Relaxed point defects in YRh (Pm-3m)

Each is one defect in a periodic cell, named by the atoms that it adds and removes. Nearby atoms may have rearranged, and its site needn't be the most stable one. Unless it was free, the lattice is the bulk crystal's, which may come from another functional.

P in place of one Rh atom (PRh26Y27), relaxed in r2SCAN:
54
Lattice="10.2484 0 0 0 10.2484 0 0 0 10.2484" pbc="T T T"
Y 0.005 0.005 0.005
Y 3.411 0.005 0.005
Y 6.832 0.002 0.002
Y 0.005 3.411 0.005
Y 3.411 3.411 0.005
Y 6.832 3.415 0.002
Y 0.002 6.832 0.002
Y 3.415 6.832 0.002
Y 6.832 6.832 0.002
P 1.708 1.708 1.708
Rh 5.157 1.708 1.708
Rh 8.507 1.708 1.708
Rh 5.119 5.119 1.708
Rh 8.546 5.119 1.708
Rh 1.708 5.157 1.708
Rh 1.708 8.507 1.708
Rh 5.119 8.546 1.708
Rh 8.546 8.546 1.708
Y 0.005 0.005 3.411
Y 3.411 0.005 3.411
Y 6.832 0.002 3.415
Y 0.005 3.411 3.411
Y 3.411 3.411 3.411
Y 6.832 3.415 3.415
Y 0.002 6.832 3.415
Y 3.415 6.832 3.415
Y 6.832 6.832 3.415
Rh 5.119 1.708 5.119
Rh 8.546 1.708 5.119
Rh 1.708 5.119 5.119
Rh 5.121 5.121 5.121
Rh 8.544 5.121 5.121
Rh 1.708 8.546 5.119
Rh 5.121 8.544 5.121
Rh 8.544 8.544 5.121
Rh 1.708 1.708 5.157
Y 0.002 0.002 6.832
Y 3.415 0.002 6.832
Y 6.832 0.002 6.832
Y 0.002 3.415 6.832
Y 3.415 3.415 6.832
Y 6.832 3.415 6.832
Y 0.002 6.832 6.832
Y 3.415 6.832 6.832
Y 6.832 6.832 6.832
Rh 1.708 1.708 8.507
Rh 5.119 1.708 8.546
Rh 8.546 1.708 8.546
Rh 1.708 5.119 8.546
Rh 5.121 5.121 8.544
Rh 8.544 5.121 8.544
Rh 1.708 8.546 8.546
Rh 5.121 8.544 8.544
Rh 8.544 8.544 8.544
